Relaxed structures from a DFT study of SiMe3Cl adsorbed on bare β-Mo2N(001)

They can include metastable forms and reference structures, such as a clean host or a free molecule. Learned potentials proposed many of the starting structures, and made any amorphous part.

A slab (C3ClH9Mo64N32Si), relaxed in r2SCAN+rVV10 with the first 48 atoms held:
110
Lattice="12.0144 0 0 0 12.0144 0 0 0 27" pbc="T T F"
Mo 3.004 0 5
Mo 9.011 0 5
Mo 0 3.004 5
Mo 6.007 3.004 5
Mo 3.004 6.007 5
Mo 9.011 6.007 5
Mo 0 9.011 5
Mo 6.007 9.011 5
N 4.505 1.502 5.111
N 10.513 1.502 5.111
N 1.502 4.505 5.111
N 7.509 4.505 5.111
N 4.505 7.509 5.111
N 10.513 7.509 5.111
N 1.502 10.513 5.111
N 7.509 10.513 5.111
Mo 0 0 5.221
Mo 6.007 0 5.221
Mo 3.004 3.004 5.221
Mo 9.011 3.004 5.221
Mo 0 6.007 5.221
Mo 6.007 6.007 5.221
Mo 3.004 9.011 5.221
Mo 9.011 9.011 5.221
Mo 1.502 1.502 6.975
Mo 7.509 1.502 6.975
Mo 4.505 4.505 6.975
Mo 10.513 4.505 6.975
Mo 1.502 7.509 6.975
Mo 7.509 7.509 6.975
Mo 4.505 10.513 6.975
Mo 10.513 10.513 6.975
N 3.004 0 7.085
N 9.011 0 7.085
N 0 3.004 7.085
N 6.007 3.004 7.085
N 3.004 6.007 7.085
N 9.011 6.007 7.085
N 0 9.011 7.085
N 6.007 9.011 7.085
Mo 4.505 1.502 7.196
Mo 10.513 1.502 7.196
Mo 1.502 4.505 7.196
Mo 7.509 4.505 7.196
Mo 4.505 7.509 7.196
Mo 10.513 7.509 7.196
Mo 1.502 10.513 7.196
Mo 7.509 10.513 7.196
N 1.505 1.501 9.078
N 7.505 1.503 9.05
N 4.508 4.501 9.077
N 10.508 4.501 9.079
N 1.502 7.511 9.086
N 7.508 7.508 9.081
N 4.509 10.52 9.078
N 10.512 10.515 9.081
Mo 0 -0.001 9.186
Mo 6.012 0.018 9.182
Mo 3.013 2.996 9.189
Mo 8.998 2.992 9.17
Mo 6.008 6.004 9.186
Mo 12.007 6.005 9.188
Mo 3.007 9.018 9.188
Mo 9.012 9.011 9.186
Mo 3.004 0.001 9.308
Mo 9.005 0.003 9.315
Mo 0.001 3.005 9.304
Mo 6.011 2.998 9.32
Mo 3.001 6.006 9.306
Mo 9.009 6.006 9.305
Mo 0 9.011 9.309
Mo 6.01 9.012 9.304
Mo 4.498 1.496 10.995
Mo 10.524 1.511 10.967
Mo 1.502 4.511 10.971
Mo 7.518 4.516 10.968
Mo 4.504 7.505 10.97
Mo 10.511 7.515 10.972
Mo 1.497 10.514 10.967
Mo 7.501 10.498 10.97
Mo 1.484 1.499 11.065
Mo 7.527 1.499 11.104
Mo 4.509 4.52 11.062
Mo 10.543 4.532 11.067
Mo 1.505 7.506 11.073
Mo 7.51 7.509 11.069
Mo 4.481 10.467 11.065
Mo 10.507 10.519 11.068
N 9.03 3.025 11.312
N 5.999 11.99 11.314
N 2.988 3.017 11.35
N 0.008 6.023 11.38
N 6.008 6.013 11.371
N 2.989 8.998 11.382
N 9.012 9.011 11.369
N 12.01 12.011 11.374
H 4.334 2.268 13.254
H 4.718 0.56 13.684
H 6.326 4.352 13.714
Cl 7.786 1.311 13.75
C 4.614 1.579 14.068
H 3.775 1.587 14.768
C 6.388 4.014 14.755
Si 6.188 2.176 14.855
H 7.346 4.342 15.164
H 5.589 4.516 15.309
H 6.333 0.419 16.581
C 6.418 1.507 16.571
H 7.396 1.777 16.973
H 5.654 1.914 17.238

A slab (C3ClH9Mo64N32Si), relaxed in r2SCAN+rVV10 with the first 48 atoms held:
110
Lattice="12.0144 0 0 0 12.0144 0 0 0 27" pbc="T T F"
Mo 3.004 0 5
Mo 9.011 0 5
Mo 0 3.004 5
Mo 6.007 3.004 5
Mo 3.004 6.007 5
Mo 9.011 6.007 5
Mo 0 9.011 5
Mo 6.007 9.011 5
N 4.505 1.502 5.111
N 10.513 1.502 5.111
N 1.502 4.505 5.111
N 7.509 4.505 5.111
N 4.505 7.509 5.111
N 10.513 7.509 5.111
N 1.502 10.513 5.111
N 7.509 10.513 5.111
Mo 0 0 5.221
Mo 6.007 0 5.221
Mo 3.004 3.004 5.221
Mo 9.011 3.004 5.221
Mo 0 6.007 5.221
Mo 6.007 6.007 5.221
Mo 3.004 9.011 5.221
Mo 9.011 9.011 5.221
Mo 1.502 1.502 6.975
Mo 7.509 1.502 6.975
Mo 4.505 4.505 6.975
Mo 10.513 4.505 6.975
Mo 1.502 7.509 6.975
Mo 7.509 7.509 6.975
Mo 4.505 10.513 6.975
Mo 10.513 10.513 6.975
N 3.004 0 7.085
N 9.011 0 7.085
N 0 3.004 7.085
N 6.007 3.004 7.085
N 3.004 6.007 7.085
N 9.011 6.007 7.085
N 0 9.011 7.085
N 6.007 9.011 7.085
Mo 4.505 1.502 7.196
Mo 10.513 1.502 7.196
Mo 1.502 4.505 7.196
Mo 7.509 4.505 7.196
Mo 4.505 7.509 7.196
Mo 10.513 7.509 7.196
Mo 1.502 10.513 7.196
Mo 7.509 10.513 7.196
N 4.509 10.512 9.049
N 1.503 1.5 9.081
N 7.505 1.495 9.078
N 4.506 4.506 9.081
N 10.512 4.504 9.087
N 1.507 7.514 9.079
N 7.507 7.513 9.077
N 10.51 10.514 9.078
Mo 0 0.001 9.186
Mo 3.002 3.004 9.186
Mo 9.007 2.997 9.188
Mo 0.007 6.01 9.189
Mo 6.006 6.011 9.186
Mo 3.016 9.022 9.17
Mo 9.002 9.018 9.189
Mo 6.002 11.997 9.181
Mo 9.01 -0.001 9.308
Mo 0 3.003 9.309
Mo 6.005 3.003 9.305
Mo 3.005 6.008 9.306
Mo 9.013 6.008 9.306
Mo 6.003 9.017 9.319
Mo 12.013 9.01 9.304
Mo 3.009 12.012 9.315
Mo 4.513 1.517 10.97
Mo 10.517 1.501 10.968
Mo 1.504 4.5 10.972
Mo 7.51 4.51 10.97
Mo 4.497 7.5 10.969
Mo 10.512 7.504 10.971
Mo 1.49 10.504 10.966
Mo 7.516 10.518 10.992
Mo 1.507 1.496 11.068
Mo 7.535 1.546 11.065
Mo 4.504 4.506 11.07
Mo 10.51 4.508 11.074
Mo 1.471 7.482 11.067
Mo 7.505 7.496 11.062
Mo 4.486 10.518 11.103
Mo 10.527 10.516 11.066
N 6.017 0.023 11.314
N 2.984 8.99 11.312
N 0.004 0.003 11.374
N 3.003 3.003 11.37
N 9.025 3.016 11.382
N 6.007 6.003 11.371
N 12.006 5.992 11.38
N 9.025 8.998 11.353
H 7.648 9.744 13.281
H 5.633 7.67 13.692
Cl 4.213 10.737 13.74
H 7.304 11.442 13.765
C 7.374 10.409 14.116
C 5.54 7.997 14.734
H 8.201 10.352 14.829
Si 5.774 9.829 14.864
H 4.561 7.686 15.104
H 6.308 7.471 15.309
C 5.518 10.477 16.584
H 5.618 11.564 16.614
H 4.528 10.215 16.961
H 6.262 10.05 17.262

A slab (C3ClH9Mo64N32Si), relaxed in r2SCAN+rVV10 with the first 48 atoms held:
110
Lattice="12.0144 0 0 0 12.0144 0 0 0 27" pbc="T T F"
Mo 3.004 0 5
Mo 9.011 0 5
Mo 0 3.004 5
Mo 6.007 3.004 5
Mo 3.004 6.007 5
Mo 9.011 6.007 5
Mo 0 9.011 5
Mo 6.007 9.011 5
N 4.505 1.502 5.111
N 10.513 1.502 5.111
N 1.502 4.505 5.111
N 7.509 4.505 5.111
N 4.505 7.509 5.111
N 10.513 7.509 5.111
N 1.502 10.513 5.111
N 7.509 10.513 5.111
Mo 0 0 5.221
Mo 6.007 0 5.221
Mo 3.004 3.004 5.221
Mo 9.011 3.004 5.221
Mo 0 6.007 5.221
Mo 6.007 6.007 5.221
Mo 3.004 9.011 5.221
Mo 9.011 9.011 5.221
Mo 1.502 1.502 6.975
Mo 7.509 1.502 6.975
Mo 4.505 4.505 6.975
Mo 10.513 4.505 6.975
Mo 1.502 7.509 6.975
Mo 7.509 7.509 6.975
Mo 4.505 10.513 6.975
Mo 10.513 10.513 6.975
N 3.004 0 7.085
N 9.011 0 7.085
N 0 3.004 7.085
N 6.007 3.004 7.085
N 3.004 6.007 7.085
N 9.011 6.007 7.085
N 0 9.011 7.085
N 6.007 9.011 7.085
Mo 4.505 1.502 7.196
Mo 10.513 1.502 7.196
Mo 1.502 4.505 7.196
Mo 7.509 4.505 7.196
Mo 4.505 7.509 7.196
Mo 10.513 7.509 7.196
Mo 1.502 10.513 7.196
Mo 7.509 10.513 7.196
N 1.498 1.494 9.075
N 7.509 1.499 9.081
N 4.505 4.503 9.086
N 10.513 4.506 9.08
N 1.499 7.514 9.078
N 7.514 7.513 9.079
N 4.502 10.513 9.077
N 10.518 10.513 9.051
Mo 6.006 0.002 9.184
Mo 2.999 2.997 9.186
Mo 9.008 3.005 9.186
Mo 0 6.011 9.185
Mo 6.014 6.008 9.188
Mo 2.994 9.017 9.192
Mo 9.024 9.022 9.172
Mo 12.012 11.998 9.186
Mo 3.005 0 9.307
Mo 6.007 3.003 9.309
Mo 12.011 3.002 9.302
Mo 3.007 6.009 9.306
Mo 9.013 6.009 9.306
Mo 6.006 9.009 9.303
Mo 12.009 9.017 9.323
Mo 9.019 12.011 9.315
Mo 4.509 1.5 10.967
Mo 10.517 1.52 10.969
Mo 1.502 4.51 10.969
Mo 7.51 4.5 10.973
Mo 4.505 7.505 10.971
Mo 10.507 7.497 10.968
Mo 1.514 10.517 11.004
Mo 7.495 10.504 10.965
Mo 1.528 1.548 11.061
Mo 7.514 1.496 11.069
Mo 4.502 4.509 11.073
Mo 10.515 4.504 11.069
Mo 1.497 7.489 11.065
Mo 7.479 7.484 11.067
Mo 4.528 10.513 11.064
Mo 10.486 10.511 11.101
N -0.001 0.025 11.316
N 3.021 8.995 11.35
N 8.989 8.988 11.318
N 6.012 0.004 11.374
N 3.017 3.018 11.382
N 9.008 3.006 11.371
N 6 5.992 11.378
N 12.012 6.003 11.374
H 1.848 11.285 13.183
H 1.149 9.61 13.323
H 11.919 1.434 13.792
Cl 10.265 10.502 13.775
C 1.443 10.518 13.873
H 2.274 10.24 14.526
C 11.914 1.03 14.81
Si 11.995 11.194 14.796
H 0.768 1.441 15.334
H 11.013 1.388 15.313
H 11.852 9.367 16.45
C 11.842 10.457 16.493
H 10.917 10.771 16.979
H 0.665 10.78 17.117

A slab (C3ClH9Mo64N32Si), relaxed in r2SCAN+rVV10 with the first 48 atoms held:
110
Lattice="12.0144 0 0 0 12.0144 0 0 0 27" pbc="T T F"
Mo 3.004 0 5
Mo 9.011 0 5
Mo 0 3.004 5
Mo 6.007 3.004 5
Mo 3.004 6.007 5
Mo 9.011 6.007 5
Mo 0 9.011 5
Mo 6.007 9.011 5
N 4.505 1.502 5.111
N 10.513 1.502 5.111
N 1.502 4.505 5.111
N 7.509 4.505 5.111
N 4.505 7.509 5.111
N 10.513 7.509 5.111
N 1.502 10.513 5.111
N 7.509 10.513 5.111
Mo 0 0 5.221
Mo 6.007 0 5.221
Mo 3.004 3.004 5.221
Mo 9.011 3.004 5.221
Mo 0 6.007 5.221
Mo 6.007 6.007 5.221
Mo 3.004 9.011 5.221
Mo 9.011 9.011 5.221
Mo 1.502 1.502 6.975
Mo 7.509 1.502 6.975
Mo 4.505 4.505 6.975
Mo 10.513 4.505 6.975
Mo 1.502 7.509 6.975
Mo 7.509 7.509 6.975
Mo 4.505 10.513 6.975
Mo 10.513 10.513 6.975
N 3.004 0 7.085
N 9.011 0 7.085
N 0 3.004 7.085
N 6.007 3.004 7.085
N 3.004 6.007 7.085
N 9.011 6.007 7.085
N 0 9.011 7.085
N 6.007 9.011 7.085
Mo 4.505 1.502 7.196
Mo 10.513 1.502 7.196
Mo 1.502 4.505 7.196
Mo 7.509 4.505 7.196
Mo 4.505 7.509 7.196
Mo 10.513 7.509 7.196
Mo 1.502 10.513 7.196
Mo 7.509 10.513 7.196
N 1.5 1.501 9.086
N 7.511 1.497 9.074
N 4.51 4.511 9.081
N 10.511 4.504 9.081
N 1.503 7.51 9.079
N 7.509 7.516 9.058
N 4.51 10.51 9.078
N 10.505 10.512 9.074
Mo 3.004 3.01 9.187
Mo 9.014 3.001 9.184
Mo 0.002 6.004 9.184
Mo 6.015 6.016 9.177
Mo 3.007 9.009 9.184
Mo 8.996 9.015 9.185
Mo 6.017 12.002 9.186
Mo 12.008 12.012 9.186
Mo 3.007 0.005 9.306
Mo 6.003 3 9.303
Mo 12.012 3.001 9.309
Mo 3.004 6.008 9.306
Mo 9.011 6.013 9.307
Mo -0.001 9.01 9.302
Mo 6.015 9.015 9.321
Mo 9.006 12.011 9.314
Mo 4.5 1.505 10.972
Mo 10.515 1.508 10.965
Mo 1.497 4.507 10.974
Mo 7.504 4.497 10.967
Mo 4.492 7.503 10.964
Mo 10.525 7.509 10.97
Mo 1.507 10.513 10.969
Mo 7.517 10.521 11.025
Mo 1.505 1.499 11.073
Mo 7.501 1.533 11.061
Mo 4.485 4.482 11.069
Mo 10.501 4.514 11.07
Mo 1.498 7.512 11.068
Mo 7.506 7.473 11.082
Mo 4.484 10.511 11.065
Mo 10.564 10.525 11.06
N 5.986 0.02 11.334
N 5.988 5.984 11.339
N 9.035 9.006 11.319
N 0.012 0.011 11.382
N 2.989 2.999 11.377
N 9.014 3.005 11.374
N 0.003 6.004 11.367
N 3 9.008 11.373
H 8.26 7.127 13.241
H 6.588 7.845 13.371
Cl 7.503 10.749 13.721
H 10.444 9.045 13.784
C 7.5 7.564 13.92
H 7.224 6.755 14.6
Si 8.191 9.053 14.792
C 10.041 9.114 14.8
H 10.409 10.038 15.25
H 10.444 8.272 15.372
H 6.37 9.265 16.447
C 7.461 9.263 16.486
H 7.788 10.197 16.945
H 7.776 8.44 17.133

A slab (C3ClH9Mo64N32Si), relaxed in r2SCAN+rVV10 with the first 48 atoms held:
110
Lattice="12.0144 0 0 0 12.0144 0 0 0 27" pbc="T T F"
Mo 3.004 0 5
Mo 9.011 0 5
Mo 0 3.004 5
Mo 6.007 3.004 5
Mo 3.004 6.007 5
Mo 9.011 6.007 5
Mo 0 9.011 5
Mo 6.007 9.011 5
N 4.505 1.502 5.111
N 10.513 1.502 5.111
N 1.502 4.505 5.111
N 7.509 4.505 5.111
N 4.505 7.509 5.111
N 10.513 7.509 5.111
N 1.502 10.513 5.111
N 7.509 10.513 5.111
Mo 0 0 5.221
Mo 6.007 0 5.221
Mo 3.004 3.004 5.221
Mo 9.011 3.004 5.221
Mo 0 6.007 5.221
Mo 6.007 6.007 5.221
Mo 3.004 9.011 5.221
Mo 9.011 9.011 5.221
Mo 1.502 1.502 6.975
Mo 7.509 1.502 6.975
Mo 4.505 4.505 6.975
Mo 10.513 4.505 6.975
Mo 1.502 7.509 6.975
Mo 7.509 7.509 6.975
Mo 4.505 10.513 6.975
Mo 10.513 10.513 6.975
N 3.004 0 7.085
N 9.011 0 7.085
N 0 3.004 7.085
N 6.007 3.004 7.085
N 3.004 6.007 7.085
N 9.011 6.007 7.085
N 0 9.011 7.085
N 6.007 9.011 7.085
Mo 4.505 1.502 7.196
Mo 10.513 1.502 7.196
Mo 1.502 4.505 7.196
Mo 7.509 4.505 7.196
Mo 4.505 7.509 7.196
Mo 10.513 7.509 7.196
Mo 1.502 10.513 7.196
Mo 7.509 10.513 7.196
N 1.52 1.513 9.084
N 7.508 1.491 9.066
N 4.506 4.505 9.057
N 10.502 4.497 9.069
Mo 5.999 5.992 9.052
N 1.502 7.51 9.084
N 7.499 7.502 9.073
N 4.508 10.526 9.067
N 10.51 10.506 9.091
Mo 0.006 0.003 9.181
Mo 6.013 0.019 9.178
Mo 3.047 3.023 9.222
Mo 8.982 2.988 9.188
Mo 12.006 6.016 9.184
Mo 2.996 9.03 9.181
Mo 8.995 8.982 9.207
Mo 6.011 3.005 9.274
Mo 12.013 3.009 9.298
Mo 3.001 6.002 9.301
Mo 9.038 6.026 9.286
Mo 6.02 9.008 9.297
Mo 12.012 9.009 9.311
Mo 2.966 11.979 9.297
Mo 9.011 12.012 9.317
Mo 4.496 7.505 10.934
Mo 4.513 1.473 11.04
Mo 10.518 1.503 10.966
Mo 1.488 4.516 10.967
Mo 7.539 4.59 10.985
Mo 10.543 7.516 10.956
Mo 1.501 10.518 10.961
Mo 7.507 10.504 10.976
Mo 1.425 1.474 11.064
Mo 7.481 1.613 11.113
Mo 4.524 4.394 11.114
Mo 10.572 4.522 11.051
N 5.963 6.056 11.109
Mo 1.55 7.485 11.065
Mo 7.639 7.536 11.099
Mo 4.486 10.42 11.05
Mo 10.507 10.55 11.073
N 2.889 2.983 11.349
N 9.076 3.036 11.31
N 6.029 11.939 11.289
N 0.012 6.039 11.38
N 2.973 9.006 11.392
N 9.072 9.051 11.394
N 12.002 11.994 11.397
Si 5.724 2.783 12.846
H 3.819 0.745 12.924
H 4.318 5.033 13.144
Cl 8.204 6.024 13.1
H 7.964 1.509 13.3
C 4.5 1.396 13.524
C 5.025 4.353 13.69
C 7.32 2.294 13.767
H 7.971 3.156 13.916
H 5.846 5.003 13.991
H 5.114 0.682 14.074
H 3.81 1.909 14.194
H 4.432 4.056 14.557
H 7.052 1.852 14.73

A slab (C3ClH9Mo64N32Si), relaxed in rev-vdW-DF2 with the first 48 atoms held:
110
Lattice="12.0456 0 0 0 12.0456 0 0 0 27.0702" pbc="T T F"
Mo 3.012 0 5.013
Mo 9.034 0 5.013
Mo 0 3.012 5.013
Mo 6.023 3.012 5.013
Mo 3.012 6.023 5.013
Mo 9.034 6.023 5.013
Mo 0 9.034 5.013
Mo 6.023 9.034 5.013
N 4.517 1.506 5.124
N 10.54 1.506 5.124
N 1.506 4.517 5.124
N 7.529 4.517 5.124
N 4.517 7.529 5.124
N 10.54 7.529 5.124
N 1.506 10.54 5.124
N 7.529 10.54 5.124
Mo 0 0 5.235
Mo 6.023 0 5.235
Mo 3.012 3.012 5.235
Mo 9.034 3.012 5.235
Mo 0 6.023 5.235
Mo 6.023 6.023 5.235
Mo 3.012 9.034 5.235
Mo 9.034 9.034 5.235
Mo 1.506 1.506 6.993
Mo 7.529 1.506 6.993
Mo 4.517 4.517 6.993
Mo 10.54 4.517 6.993
Mo 1.506 7.529 6.993
Mo 7.529 7.529 6.993
Mo 4.517 10.54 6.993
Mo 10.54 10.54 6.993
N 3.012 0 7.103
N 9.034 0 7.103
N 0 3.012 7.103
N 6.023 3.012 7.103
N 3.012 6.023 7.103
N 9.034 6.023 7.103
N 0 9.034 7.103
N 6.023 9.034 7.103
Mo 4.517 1.506 7.215
Mo 10.54 1.506 7.215
Mo 1.506 4.517 7.215
Mo 7.529 4.517 7.215
Mo 4.517 7.529 7.215
Mo 10.54 7.529 7.215
Mo 1.506 10.54 7.215
Mo 7.529 10.54 7.215
N 1.506 1.506 9.106
N 7.527 1.508 9.078
N 4.519 4.516 9.105
N 10.537 4.514 9.105
N 1.505 7.529 9.111
N 7.529 7.528 9.105
N 4.52 10.543 9.105
N 10.538 10.542 9.107
Mo 6.032 0.01 9.197
Mo 12.044 0 9.209
Mo 3.013 3.011 9.21
Mo 9.023 3.003 9.2
Mo 6.024 6.02 9.21
Mo 12.041 6.02 9.211
Mo 3.014 9.039 9.211
Mo 9.034 9.036 9.209
Mo 3.012 0.001 9.326
Mo 9.031 0.004 9.335
Mo -0.001 3.01 9.326
Mo 6.027 3.007 9.336
Mo 3.01 6.024 9.327
Mo 9.034 6.022 9.326
Mo 0 9.035 9.328
Mo 6.024 9.034 9.326
Mo 4.508 1.5 11.009
Mo 10.553 1.513 11.008
Mo 1.508 4.519 11.011
Mo 7.534 4.526 11.012
Mo 4.514 7.526 11.011
Mo 10.539 7.532 11.01
Mo 1.502 10.541 11.011
Mo 7.521 10.527 11.007
Mo 1.506 1.504 11.102
Mo 7.537 1.495 11.137
Mo 4.515 4.516 11.096
Mo 10.567 4.54 11.1
Mo 1.506 7.528 11.105
Mo 7.532 7.531 11.101
Mo 4.494 10.515 11.1
Mo 10.538 10.542 11.101
N 9.049 3.027 11.339
N 6.006 12.031 11.337
N -0.001 0 11.388
N 3.007 3.014 11.387
N 0.009 6.034 11.397
N 6.018 6.029 11.383
N 3 9.027 11.396
N 9.034 9.036 11.389
H 6.766 4.5 13.529
H 4.601 2.394 13.656
Cl 7.81 1.206 13.755
C 7.147 4.262 14.54
H 8.238 4.404 14.549
C 4.872 2.145 14.698
H 4.643 1.084 14.873
Si 6.667 2.525 15.012
H 6.694 4.993 15.229
H 4.228 2.753 15.354
C 7.222 2.064 16.733
H 8.302 2.228 16.858
H 7.005 1.008 16.95
H 6.694 2.681 17.477

A slab (C3ClH9Mo64N32Si), relaxed in vdW-DF2 with the first 48 atoms held:
110
Lattice="12.3616 0 0 0 12.3616 0 0 0 27.7803" pbc="T T F"
Mo 3.091 0 5.144
Mo 9.271 0 5.144
Mo 0 3.091 5.144
Mo 6.181 3.091 5.144
Mo 3.091 6.181 5.144
Mo 9.271 6.181 5.144
Mo 0 9.271 5.144
Mo 6.181 9.271 5.144
N 4.635 1.545 5.259
N 10.817 1.545 5.259
N 1.545 4.635 5.259
N 7.726 4.635 5.259
N 4.635 7.726 5.259
N 10.817 7.726 5.259
N 1.545 10.817 5.259
N 7.726 10.817 5.259
Mo 0 0 5.372
Mo 6.181 0 5.372
Mo 3.091 3.091 5.372
Mo 9.271 3.091 5.372
Mo 0 6.181 5.372
Mo 6.181 6.181 5.372
Mo 3.091 9.271 5.372
Mo 9.271 9.271 5.372
Mo 1.545 1.545 7.177
Mo 7.726 1.545 7.177
Mo 4.635 4.635 7.177
Mo 10.817 4.635 7.177
Mo 1.545 7.726 7.177
Mo 7.726 7.726 7.177
Mo 4.635 10.817 7.177
Mo 10.817 10.817 7.177
N 3.091 0 7.29
N 9.271 0 7.29
N 0 3.091 7.29
N 6.181 3.091 7.29
N 3.091 6.181 7.29
N 9.271 6.181 7.29
N 0 9.271 7.29
N 6.181 9.271 7.29
Mo 4.635 1.545 7.404
Mo 10.817 1.545 7.404
Mo 1.545 4.635 7.404
Mo 7.726 4.635 7.404
Mo 4.635 7.726 7.404
Mo 10.817 7.726 7.404
Mo 1.545 10.817 7.404
Mo 7.726 10.817 7.404
N 7.725 1.547 9.329
Mo 6.194 0.013 9.45
N 1.546 1.546 9.359
Mo 9.259 3.078 9.45
N 4.638 4.634 9.359
N 10.811 4.629 9.359
N 1.545 7.727 9.368
N 7.726 7.726 9.359
N 4.642 10.822 9.359
N 10.814 10.819 9.361
Mo 12.359 0 9.461
Mo 3.092 3.091 9.462
Mo 6.181 6.179 9.462
Mo 12.356 6.176 9.464
Mo 3.096 9.277 9.464
Mo 9.271 9.274 9.461
Mo 9.268 0.004 9.627
Mo 0.002 3.091 9.616
Mo 6.185 3.086 9.627
Mo 3.09 6.182 9.618
Mo 9.274 6.184 9.615
Mo 0 9.272 9.619
Mo 6.18 9.27 9.616
Mo 3.088 12.359 9.616
Mo 4.624 1.534 11.316
Mo 10.83 1.558 11.317
Mo 1.552 4.635 11.32
Mo 7.737 4.647 11.315
Mo 4.636 7.719 11.32
Mo 10.814 7.733 11.319
Mo 1.538 10.819 11.32
Mo 7.714 10.802 11.317
Mo 1.547 1.544 11.411
Mo 7.732 1.538 11.442
Mo 4.639 4.631 11.407
Mo 10.853 4.671 11.41
Mo 1.546 7.726 11.417
Mo 7.728 7.725 11.41
Mo 4.601 10.781 11.41
Mo 10.812 10.822 11.411
N 9.29 3.111 11.64
N 6.159 12.343 11.641
N 12.36 0.001 11.696
N 3.089 3.092 11.697
N 0.013 6.196 11.71
N 6.179 6.183 11.696
N 3.076 9.258 11.709
N 9.271 9.273 11.696
Cl 7.997 1.264 14.22
H 4.75 2.463 14.211
H 7.024 4.606 14.164
C 5.034 2.188 15.231
C 7.337 4.316 15.173
H 8.417 4.459 15.25
H 4.802 1.13 15.377
Si 6.849 2.543 15.553
H 4.411 2.774 15.915
H 6.848 5 15.875
C 7.395 2.002 17.27
H 7.172 0.947 17.442
H 8.467 2.152 17.409
H 6.869 2.588 18.031

A slab (C3ClH9Mo64N32Si), relaxed in rev-vdW-DF2 with the first 48 atoms held:
110
Lattice="12.0456 0 0 0 12.0456 0 0 0 27.0702" pbc="T T F"
Mo 3.012 0 5.013
Mo 9.034 0 5.013
Mo 0 3.012 5.013
Mo 6.023 3.012 5.013
Mo 3.012 6.023 5.013
Mo 9.034 6.023 5.013
Mo 0 9.034 5.013
Mo 6.023 9.034 5.013
N 4.517 1.506 5.124
N 10.54 1.506 5.124
N 1.506 4.517 5.124
N 7.529 4.517 5.124
N 4.517 7.529 5.124
N 10.54 7.529 5.124
N 1.506 10.54 5.124
N 7.529 10.54 5.124
Mo 0 0 5.235
Mo 6.023 0 5.235
Mo 3.012 3.012 5.235
Mo 9.034 3.012 5.235
Mo 0 6.023 5.235
Mo 6.023 6.023 5.235
Mo 3.012 9.034 5.235
Mo 9.034 9.034 5.235
Mo 1.506 1.506 6.993
Mo 7.529 1.506 6.993
Mo 4.517 4.517 6.993
Mo 10.54 4.517 6.993
Mo 1.506 7.529 6.993
Mo 7.529 7.529 6.993
Mo 4.517 10.54 6.993
Mo 10.54 10.54 6.993
N 3.012 0 7.103
N 9.034 0 7.103
N 0 3.012 7.103
N 6.023 3.012 7.103
N 3.012 6.023 7.103
N 9.034 6.023 7.103
N 0 9.034 7.103
N 6.023 9.034 7.103
Mo 4.517 1.506 7.215
Mo 10.54 1.506 7.215
Mo 1.506 4.517 7.215
Mo 7.529 4.517 7.215
Mo 4.517 7.529 7.215
Mo 10.54 7.529 7.215
Mo 1.506 10.54 7.215
Mo 7.529 10.54 7.215
N 1.52 1.515 9.108
N 7.529 1.498 9.098
N 4.517 4.514 9.083
N 10.534 4.511 9.094
Mo 6.016 6.01 9.097
N 1.507 7.528 9.108
N 7.522 7.523 9.095
N 4.519 10.55 9.095
N 10.538 10.535 9.114
Mo 0.002 0.003 9.202
Mo 6.026 0.017 9.211
Mo 3.047 3.024 9.243
Mo 9.013 3.002 9.21
Mo 12.041 6.03 9.206
Mo 3.005 9.048 9.201
Mo 9.019 9.011 9.227
Mo -0.001 3.016 9.319
Mo 6.025 3.012 9.29
Mo 3.012 6.018 9.322
Mo 9.056 6.035 9.303
Mo 6.036 9.031 9.318
Mo 12.042 9.029 9.328
Mo 2.982 12.018 9.314
Mo 9.031 12.041 9.335
Mo 10.543 1.503 11.007
Mo 1.492 4.528 11.008
Mo 7.561 4.595 11.025
Mo 4.505 7.529 10.979
Mo 10.571 7.537 10.997
Mo 1.505 10.545 11.001
Mo 7.532 10.531 11.018
Mo 1.437 1.477 11.096
Mo 4.523 1.484 11.079
Mo 7.498 1.594 11.138
Mo 4.539 4.421 11.143
Mo 10.587 4.529 11.084
Mo 1.547 7.513 11.098
Mo 7.647 7.535 11.129
Mo 4.498 10.462 11.084
Mo 10.54 10.569 11.104
N 5.978 6.069 11.161
N 9.087 3.032 11.336
N 6.04 11.975 11.329
N 2.912 2.993 11.369
N 0.009 6.048 11.395
N 2.985 9.033 11.408
N 9.085 9.064 11.405
N 12.035 12.026 11.413
Si 5.731 2.795 12.905
H 3.816 0.743 12.962
Cl 8.241 6.027 13.12
H 4.31 5.062 13.173
H 7.965 1.522 13.385
C 4.499 1.401 13.57
C 5.014 4.376 13.733
C 7.325 2.319 13.849
H 7.981 3.189 13.989
H 5.117 0.683 14.127
H 5.837 5.03 14.05
H 3.799 1.918 14.242
H 4.401 4.076 14.596
H 7.046 1.892 14.826
